Relaxed structures: Fd-3m LaRh2(111) on R-3m LiCoO2(0001)

1 cell of LaRh2(111) on 4 of LiCoO2(0001), with [01-1] along [1-210]; the film is strained by +3.9% and +3.9% in the plane and −3.5% along its normal. The learned potential PET-MAD placed the film on the substrate, for up to three pairs of terminations. DFT then relaxed up to 6 Å on each side of the interface, with the rest of the substrate held and the rest of the film rigid, and the same atoms of each slab alone.

The interface (16 Co, 6 La, 16 Li, 32 O and 12 Rh atoms), relaxed in r2SCAN+rVV10:
82
Lattice="-5.6061 0 0 2.8031 -4.855 0 0 0 44.8" pbc="T T F"
Li -1.445 -4.071 6.942
Li -2.846 -1.644 6.942
O -1.419 -2.439 7.824
O -2.821 -0.012 7.824
O -2.791 -4.849 7.885
O -4.192 -2.421 7.885
Co 0.009 -3.233 8.841
Co -1.393 -0.806 8.841
Co -2.811 -3.242 8.889
Co -4.212 -0.814 8.889
O 1.386 -4.055 9.873
O -1.387 -4.038 9.888
O -2.788 -1.611 9.888
O -0.015 -1.627 9.873
Li -2.799 -4.854 11.186
Li -4.2 -2.426 11.186
Li -1.399 -2.43 11.179
Li -2.801 -0.002 11.179
O -2.803 -3.237 12.491
O 0 -3.237 12.491
O -4.205 -0.809 12.491
O -1.401 -0.809 12.491
Co -1.401 -4.046 13.512
Co 1.401 -4.046 13.512
Co -2.803 -1.618 13.512
Co 0 -1.618 13.512
O -1.401 -2.428 14.533
O 1.402 -2.428 14.533
O -2.803 0 14.533
O 0 0 14.533
Li -2.803 -3.237 15.822
Li 0 -3.237 15.822
Li -4.205 -0.809 15.822
Li -1.401 -0.809 15.822
O -1.401 -4.046 17.111
O 1.401 -4.046 17.111
O -2.803 -1.618 17.111
O 0 -1.618 17.111
Co -1.401 -2.428 18.132
Co 1.402 -2.428 18.132
Co -2.803 0 18.132
Co 0 0 18.132
O -2.803 -3.237 19.153
O 0 -3.237 19.153
O -4.205 -0.809 19.153
O -1.401 -0.809 19.153
Li -1.395 -4.05 20.45
Li 1.391 -4.05 20.45
Li -2.805 -1.608 20.45
Li -0.001 -1.617 20.442
O -0.003 -4.854 21.747
O 2.801 -4.852 21.741
O -1.406 -2.428 21.741
O 1.401 -2.428 21.741
Co -2.806 -3.236 22.745
Co -0.003 -3.229 22.763
Co -4.213 -0.812 22.763
Co -1.398 -0.812 22.763
O -0.002 -1.617 23.721
O -1.406 -4.044 23.785
O 1.4 -4.044 23.785
O -2.806 -1.62 23.785
Li -0.009 -4.854 24.968
Li -0.01 -1.62 25.503
La -2.815 -3.238 25.744
Rh -0.011 -3.275 27.435
Rh -4.173 -0.773 27.43
Rh -1.453 -0.775 27.427
La -2.81 -3.216 29.037
Rh -0.011 -1.6 29.467
La -0.012 -4.832 30.041
Rh -2.799 -4.84 31.605
Rh -4.211 -2.412 31.603
Rh -1.406 -2.412 31.604
La -0.001 -4.842 33.278
Rh -2.805 -3.221 33.732
La -0.001 -1.605 34.218
Rh -1.436 -4.014 35.874
Rh 1.437 -4.021 35.874
Rh -2.799 -1.636 35.876
La -0.001 -1.602 37.553
Rh -0.001 -4.833 37.837

The strained slab of Fd-3m LaRh2(111) alone (6 La and 12 Rh atoms), relaxed in r2SCAN+rVV10:
18
Lattice="-5.6061 0 0 2.8031 -4.855 0 0 0 25.6" pbc="T T F"
La -3.736 -2.759 6.822
Rh -0.194 -3.209 8.269
Rh -4.348 -0.703 8.252
Rh -1.566 -0.743 8.36
La -2.837 -3.23 9.957
Rh -0.063 -1.59 10.373
La -0.022 -4.849 10.92
Rh -2.813 -4.83 12.504
Rh -1.421 -2.402 12.503
Rh 1.381 -2.401 12.502
La -0.015 -4.832 14.177
Rh -2.819 -3.211 14.631
La -0.015 -1.595 15.117
Rh -1.45 -4.004 16.774
Rh 1.423 -4.011 16.773
Rh -2.813 -1.626 16.776
La -0.015 -1.592 18.452
Rh -0.015 -4.823 18.737

The interface (16 Co, 6 La, 16 Li, 32 O and 12 Rh atoms), relaxed in r2SCAN+rVV10:
82
Lattice="-5.6061 0 0 2.8031 -4.855 0 0 0 44.8" pbc="T T F"
Li -1.445 -4.071 7.112
Li -2.846 -1.644 7.112
O -1.419 -2.439 7.994
O -2.821 -0.012 7.994
O -2.791 -4.849 8.055
O -4.192 -2.421 8.055
Co 0.009 -3.233 9.01
Co -1.393 -0.806 9.01
Co -2.811 -3.242 9.059
Co -4.212 -0.814 9.059
O 1.386 -4.055 10.043
O -0.015 -1.627 10.043
O -1.387 -4.038 10.058
O -2.788 -1.611 10.058
Li -1.399 -2.43 11.348
Li -2.801 -0.002 11.348
Li -2.799 -4.854 11.356
Li -4.2 -2.426 11.356
O -2.803 -3.237 12.66
O 0 -3.237 12.66
O -4.205 -0.809 12.66
O -1.401 -0.809 12.66
Co -1.401 -4.046 13.681
Co 1.401 -4.046 13.681
Co -2.803 -1.618 13.681
Co 0 -1.618 13.681
O -1.401 -2.428 14.702
O 1.402 -2.428 14.702
O -2.803 0 14.702
O 0 0 14.702
Li -2.803 -3.237 15.991
Li 0 -3.237 15.991
Li -4.205 -0.809 15.991
Li -1.401 -0.809 15.991
O -1.401 -4.046 17.28
O 1.401 -4.046 17.28
O -2.803 -1.618 17.28
O 0 -1.618 17.28
Co -1.401 -2.428 18.301
Co 1.402 -2.428 18.301
Co -2.803 0 18.301
Co 0 0 18.301
O -2.803 -3.237 19.322
O 0 -3.237 19.322
O -4.205 -0.809 19.322
O -1.401 -0.809 19.322
Li -1.408 -4.042 20.615
Li 1.404 -4.047 20.607
Li -2.801 -1.619 20.609
Li -0.007 -1.615 20.615
O 2.801 -4.853 21.911
O -0.011 -4.848 21.911
O -1.401 -2.427 21.908
O 1.391 -2.42 21.911
Co -2.816 -3.236 22.924
Co 0.008 -3.241 22.927
Co -4.205 -0.808 22.929
Co -1.408 -0.797 22.924
O -2.816 -1.611 23.91
O -1.406 -4.037 23.959
O 1.409 -4.05 23.955
O -0.009 -1.618 23.959
Li -1.386 -2.435 24.854
Li 0.517 -3.54 25.625
Rh -3.133 -1.43 25.96
La -5.393 -0.123 26.065
Rh -1.401 -2.426 27.793
Rh 0.029 -4.826 28.02
Rh 1.387 -2.468 28.018
La 2.693 -4.792 29.507
Rh -0.199 -3.125 30.036
La -2.946 -1.536 30.585
Rh -1.565 -3.954 32.173
Rh 1.237 -3.953 32.172
Rh -0.155 -1.526 32.174
La -2.966 -1.53 33.823
Rh 2.641 -4.763 34.356
La -0.164 -3.146 34.615
Rh -2.961 -3.112 36.398
Rh -4.333 -0.722 36.397
Rh -1.583 -0.728 36.4
La -0.163 -3.13 37.745

The strained slab of Fd-3m LaRh2(111) alone (6 La and 12 Rh atoms), relaxed in r2SCAN+rVV10:
18
Lattice="-5.6061 0 0 2.8031 -4.855 0 0 0 25.6" pbc="T T F"
Rh -2.964 -1.727 6.858
La -3.002 -4.115 7.063
Rh -0.141 -4.63 8.823
Rh -1.518 -2.212 8.964
Rh 1.194 -2.179 8.974
La 2.656 -4.722 10.465
Rh -0.157 -3.14 11.012
La -2.951 -1.493 11.499
Rh -1.549 -3.94 13.139
Rh 1.253 -3.94 13.138
Rh -0.139 -1.513 13.14
La -2.95 -1.516 14.789
Rh 2.656 -4.75 15.322
La -0.149 -3.132 15.581
Rh -2.946 -3.098 17.364
Rh -4.318 -0.709 17.363
Rh -1.568 -0.715 17.366
La -0.148 -3.116 18.711
